Relaxed structures: Pm-3m KMnF3(100) on Pm-3m BaSnO3(100)

1 cell of KMnF3(100) on 2 of BaSnO3(100), with [01-1] along [011]; the film is strained by −0.7% and −0.7% in the plane and +0.9% along its normal. The learned potential PET-MAD placed the film on the substrate, for up to three pairs of terminations. DFT then relaxed up to 6 Å on each side of the interface, with the rest of the substrate held and the rest of the film rigid, and the same atoms of each slab alone.

The interface (10 Ba, 30 F, 10 K, 10 Mn, 30 O and 10 Sn atoms), relaxed in r2SCAN+rVV10:
100
Lattice="4.1233 4.1233 0 -4.1233 4.1233 0 0 0 51.84" pbc="T T F"
O -0.001 2.059 6.601
Sn 2.06 2.06 6.619
O -2.059 4.122 6.601
O 2.064 4.122 6.601
O -0.001 6.182 6.601
Sn 2.06 6.184 6.619
Ba -0.002 4.12 8.592
O -2.062 6.184 8.646
O 2.062 6.184 8.646
Ba -0.002 8.243 8.592
O 0.001 2.061 10.702
O -2.059 4.122 10.702
O 2.064 4.122 10.702
Sn -2.061 6.183 10.707
O 0.001 6.184 10.702
Sn 2.062 6.183 10.707
Ba 0 0 12.762
O -2.062 2.062 12.762
O 2.062 2.062 12.762
Ba 0 4.123 12.762
Sn -2.062 2.062 14.824
O 0 2.062 14.824
Sn 2.062 2.062 14.824
O -2.062 4.123 14.824
O 2.062 4.123 14.824
O 0 6.185 14.824
Ba 0 0 16.885
O -2.062 2.062 16.885
O 2.062 2.062 16.885
Ba 0 4.123 16.885
Sn -2.062 2.062 18.947
O 0 2.062 18.947
Sn 2.062 2.062 18.947
O -2.062 4.123 18.947
O 2.062 4.123 18.947
O 0 6.185 18.947
Ba 0 0.001 20.973
O -2.061 2.062 20.99
O 2.061 2.063 20.99
Ba 0 4.124 20.973
Sn -2.061 2.064 23.034
O 0 2.063 23.046
Sn 2.062 2.063 23.034
O -2.06 4.125 23.044
O 2.061 4.125 23.047
O 0.001 6.188 23.044
Ba 0.001 0.003 25.034
Ba 0 4.126 25.034
O -2.062 2.066 25.066
O -2.06 6.186 25.066
Mn -2.061 2.066 27.063
Mn 2.063 2.065 27.063
F 0.001 2.086 27.18
F -2.081 4.127 27.186
F 2.084 4.127 27.179
F 0.001 6.168 27.184
K 0.002 0.006 29.201
F -2.057 2.063 29.151
F 2.062 2.071 29.151
K 0.003 4.128 29.201
Mn -2.058 2.067 31.225
F 0.004 2.064 31.227
Mn 2.065 2.067 31.225
F -2.054 4.128 31.223
F 2.062 4.13 31.228
F 0.003 6.194 31.224
K 0.004 0.006 33.311
F -2.058 2.067 33.311
F 2.065 2.067 33.311
K 0.004 4.129 33.311
Mn -2.058 2.067 35.405
F 0.004 2.067 35.405
Mn 2.065 2.067 35.405
F -2.058 4.129 35.405
F 2.066 4.129 35.405
F 0.004 6.191 35.405
K 0.004 0.006 37.499
F -2.058 2.067 37.499
F 2.065 2.067 37.499
K 0.004 4.129 37.499
Mn -2.058 2.067 39.593
F 0.004 2.067 39.593
Mn 2.065 2.067 39.593
F -2.058 4.129 39.593
F 2.066 4.129 39.593
F 0.004 6.191 39.593
K 0.002 0.004 41.526
K 0.002 4.127 41.528
F -2.058 2.066 41.581
F 2.064 2.065 41.58
F 0.002 2.064 43.527
F -2.061 4.129 43.527
F 2.063 4.129 43.525
F 0.002 6.188 43.525
Mn -2.061 2.067 43.58
Mn 2.063 2.066 43.58
K 0.001 0.003 45.334
K 0.005 4.128 45.335
F -2.063 2.064 45.539
F 2.061 2.068 45.538

The strained slab of Pm-3m KMnF3(100) alone (30 F, 10 K and 10 Mn atoms), relaxed in r2SCAN+rVV10:
50
Lattice="4.1233 4.1233 0 -4.1233 4.1233 0 0 0 32" pbc="T T F"
Mn -2.057 2.067 6.665
F 0 2.067 6.672
Mn 2.067 2.067 6.665
F -2.059 4.133 6.67
F 2.066 4.123 6.669
F 0.01 6.19 6.669
F -2.058 2.067 8.718
K -4.117 4.128 8.698
K 0.005 4.127 8.699
F -2.055 6.19 8.718
Mn -2.055 2.066 10.803
F 0.006 2.059 10.802
F -2.049 4.128 10.803
F 2.059 4.128 10.804
Mn -2.055 6.189 10.803
F 0.006 6.197 10.804
F -2.053 2.066 12.884
K -4.115 4.128 12.884
K 0.009 4.128 12.884
F -2.053 6.189 12.884
Mn -2.053 2.066 14.978
F 0.009 2.066 14.978
F -2.053 4.128 14.978
F 2.07 4.128 14.978
Mn -2.053 6.189 14.978
F 0.009 6.189 14.978
F -2.053 2.066 17.072
K -4.115 4.128 17.072
K 0.009 4.128 17.072
F -2.053 6.189 17.072
Mn -2.053 2.066 19.166
F 0.009 2.066 19.166
F -2.053 4.128 19.166
F 2.07 4.128 19.166
Mn -2.053 6.189 19.166
F 0.009 6.189 19.166
K -4.117 4.126 21.099
K 0.007 4.126 21.102
F -2.053 2.064 21.154
F -2.054 6.187 21.153
F 0.006 2.063 23.1
F -2.056 4.127 23.101
F 2.068 4.128 23.098
F 0.006 6.186 23.099
Mn -2.056 2.065 23.154
Mn -2.056 6.188 23.153
K -4.117 4.125 24.908
K 0.009 4.127 24.909
F -2.059 2.062 25.112
F 2.066 2.066 25.111

The interface (10 Ba, 30 F, 10 K, 10 Mn, 30 O and 10 Sn atoms), relaxed in r2SCAN+rVV10:
100
Lattice="4.1233 4.1233 0 -4.1233 4.1233 0 0 0 53.76" pbc="T T F"
O 2.059 2.06 7.39
O 2.059 6.183 7.39
Ba -4.122 4.122 7.514
Ba 0.001 4.122 7.514
Sn -2.063 6.183 9.429
Sn 2.061 6.183 9.429
O 0 2.06 9.45
O -2.061 4.122 9.45
O 2.062 4.122 9.45
O 0 6.183 9.45
O -2.063 2.062 11.499
O 2.061 2.062 11.499
Ba -0.003 4.12 11.528
Ba 4.121 4.12 11.528
Sn -2.062 2.062 13.563
O 0 2.062 13.563
Sn 2.062 2.062 13.563
O -2.062 4.123 13.563
O 2.062 4.123 13.563
O 0 6.185 13.563
Ba 0 0 15.624
O -2.062 2.062 15.624
O 2.062 2.062 15.624
Ba 0 4.123 15.624
Sn -2.062 2.062 17.686
O 0 2.062 17.686
Sn 2.062 2.062 17.686
O -2.062 4.123 17.686
O 2.062 4.123 17.686
O 0 6.185 17.686
Ba 0 0 19.748
O -2.062 2.062 19.748
O 2.062 2.062 19.748
Ba 0 4.123 19.748
Sn -2.062 2.062 21.784
O 0 2.061 21.808
Sn 2.062 2.062 21.784
O -2.061 4.124 21.778
O 2.061 4.124 21.778
O 0 6.186 21.808
O -2.062 2.063 23.827
O 2.062 2.063 23.827
Ba 0 0.002 23.87
Ba 0 4.125 23.87
O -2.062 4.125 25.732
O 2.062 4.125 25.732
Sn -2.062 2.064 25.839
Sn 2.062 2.064 25.839
O 0 2.059 26.063
O 0 6.183 26.063
F -2.062 6.18 27.982
F 2.062 6.179 27.982
Mn 0 2.038 28.217
Mn 0 6.162 28.217
F -0.002 4.104 28.531
F -0.001 8.227 28.53
F 0.006 2.042 30.287
K -2.061 4.102 30.304
K 2.062 4.102 30.304
F 0.005 6.165 30.286
F -2.058 6.165 32.337
F 2.066 6.162 32.337
Mn 0.004 2.041 32.36
F 0.002 4.103 32.375
Mn 0.004 6.164 32.36
F 0.005 8.226 32.375
F 0.004 2.041 34.445
K -2.058 4.102 34.445
K 2.066 4.102 34.445
F 0.004 6.164 34.445
Mn 0.004 2.041 36.539
F 0.004 4.102 36.539
F -2.058 6.164 36.539
Mn 0.004 6.164 36.539
F 2.066 6.164 36.539
F 0.004 8.226 36.539
F 0.004 2.041 38.633
K -2.058 4.102 38.633
K 2.066 4.102 38.633
F 0.004 6.164 38.633
Mn 0.004 2.041 40.728
F 0.004 4.102 40.728
F -2.058 6.164 40.728
Mn 0.004 6.164 40.728
F 2.066 6.164 40.728
F 0.004 8.226 40.728
F 0.004 2.039 42.715
K -2.06 4.101 42.66
K 2.064 4.101 42.663
F 0.003 6.162 42.714
Mn 0.001 2.04 44.715
F 0.001 4.102 44.662
F -2.06 6.161 44.661
Mn 0.001 6.163 44.714
F 2.064 6.161 44.66
F 0.001 8.226 44.659
K -2.06 4.099 46.469
K 2.067 4.102 46.47
F -0.002 2.037 46.673
F 0 6.164 46.672

The interface (10 Ba, 30 F, 10 K, 10 Mn, 30 O and 10 Sn atoms), relaxed in r2SCAN+rVV10:
100
Lattice="4.1233 4.1233 0 -4.1233 4.1233 0 0 0 53.76" pbc="T T F"
O 2.059 2.06 7.452
O 2.059 6.183 7.452
Ba -4.122 4.122 7.576
Ba 0.001 4.122 7.576
O 0 2.06 9.512
O -2.061 4.122 9.512
O 2.062 4.122 9.512
Sn -2.063 6.183 9.49
O 0 6.183 9.512
Sn 2.061 6.183 9.49
O -2.063 2.062 11.561
O 2.061 2.062 11.561
Ba -0.003 4.12 11.59
Ba 4.121 4.12 11.59
Sn -2.062 2.062 13.624
O 0 2.062 13.624
Sn 2.062 2.062 13.624
O -2.062 4.123 13.624
O 2.062 4.123 13.624
O 0 6.185 13.624
Ba 0 0 15.686
O -2.062 2.062 15.686
O 2.062 2.062 15.686
Ba 0 4.123 15.686
Sn -2.062 2.062 17.748
O 0 2.062 17.748
Sn 2.062 2.062 17.748
O -2.062 4.123 17.748
O 2.062 4.123 17.748
O 0 6.185 17.748
Ba 0 0 19.809
O -2.062 2.062 19.809
O 2.062 2.062 19.809
Ba 0 4.123 19.809
Sn -2.061 2.062 21.855
O 0.001 2.064 21.864
Sn 2.062 2.062 21.855
O -2.062 4.124 21.864
O 2.064 4.124 21.863
O 0.001 6.184 21.863
Ba 0.002 0.001 23.939
O -2.06 2.063 23.906
O 2.063 2.063 23.906
Ba 0.002 4.125 23.939
Sn -2.059 2.063 25.933
Sn 2.064 2.063 25.933
O 0.002 2.063 25.988
O -2.059 4.125 25.988
O 2.063 4.125 25.989
O 0.002 6.188 25.988
K 0.003 0.002 28.002
F -2.058 2.064 28.03
K 0.003 4.126 28.002
F -2.059 6.187 28.03
Mn -2.057 2.064 30.13
F 0.006 2.059 30.127
F -2.052 4.125 30.128
F 2.062 4.126 30.127
Mn -2.057 6.187 30.13
F 0.005 6.191 30.128
F -2.055 2.064 32.209
K -4.117 4.126 32.191
K 0.006 4.125 32.192
F -2.056 6.188 32.209
Mn -2.055 2.064 34.293
F 0.007 2.064 34.293
F -2.055 4.126 34.293
F 2.068 4.126 34.293
Mn -2.055 6.187 34.293
F 0.007 6.187 34.293
F -2.055 2.064 36.387
K -4.117 4.126 36.387
K 0.007 4.126 36.387
F -2.055 6.187 36.387
Mn -2.055 2.064 38.481
F 0.007 2.064 38.481
F -2.055 4.126 38.481
F 2.068 4.126 38.481
Mn -2.055 6.187 38.481
F 0.007 6.187 38.481
F -2.055 2.064 40.575
K -4.117 4.126 40.575
K 0.007 4.126 40.575
F -2.055 6.187 40.575
Mn -2.057 2.064 42.551
F 0.005 2.061 42.557
F -2.055 4.127 42.556
F 2.062 4.127 42.555
Mn -2.057 6.187 42.552
F 0.005 6.19 42.557
F -2.058 2.062 44.535
F 2.063 2.064 44.536
K 0.005 0.009 44.602
K 0.007 4.126 44.605
Mn -2.061 2.067 46.501
Mn 2.063 2.067 46.501
F -0.006 2.066 46.557
F -2.061 4.136 46.558
F 2.062 4.12 46.558
F 0.009 6.189 46.555

The strained slab of Pm-3m KMnF3(100) alone (30 F, 10 K and 10 Mn atoms), relaxed in r2SCAN+rVV10:
50
Lattice="4.1233 4.1233 0 -4.1233 4.1233 0 0 0 32" pbc="T T F"
F -2.059 2.061 6.628
F -2.059 6.185 6.628
K -4.121 4.122 6.872
K 0.003 4.122 6.872
Mn -2.058 2.061 8.687
Mn -2.058 6.184 8.687
F 0.003 2.061 8.764
F -2.059 4.123 8.764
F 2.065 4.123 8.764
F 0.003 6.184 8.764
F -2.056 2.062 10.775
K -4.117 4.124 10.822
K 0.006 4.124 10.822
F -2.056 6.186 10.775
Mn -2.053 2.064 12.839
F 0.008 2.064 12.839
F -2.053 4.126 12.839
F 2.07 4.126 12.839
Mn -2.053 6.187 12.839
F 0.008 6.187 12.839
F -2.053 2.064 14.933
K -4.115 4.126 14.933
K 0.008 4.126 14.933
F -2.053 6.187 14.933
Mn -2.053 2.064 17.027
F 0.008 2.064 17.027
F -2.053 4.126 17.027
F 2.07 4.126 17.027
Mn -2.053 6.187 17.027
F 0.008 6.187 17.027
F -2.053 2.064 19.121
K -4.115 4.126 19.121
K 0.008 4.126 19.121
F -2.053 6.187 19.121
Mn -2.056 2.064 21.097
F 0.007 2.061 21.103
F -2.054 4.127 21.102
F 2.064 4.127 21.101
Mn -2.055 6.188 21.097
F 0.007 6.19 21.103
K 0.007 0.009 23.147
F -2.057 2.062 23.081
F -2.058 6.187 23.081
K 0.008 4.126 23.15
Mn -2.06 2.067 25.047
Mn 2.064 2.067 25.047
F -0.005 2.066 25.102
F -2.059 4.136 25.104
F 2.064 4.12 25.104
F 0.011 6.189 25.101
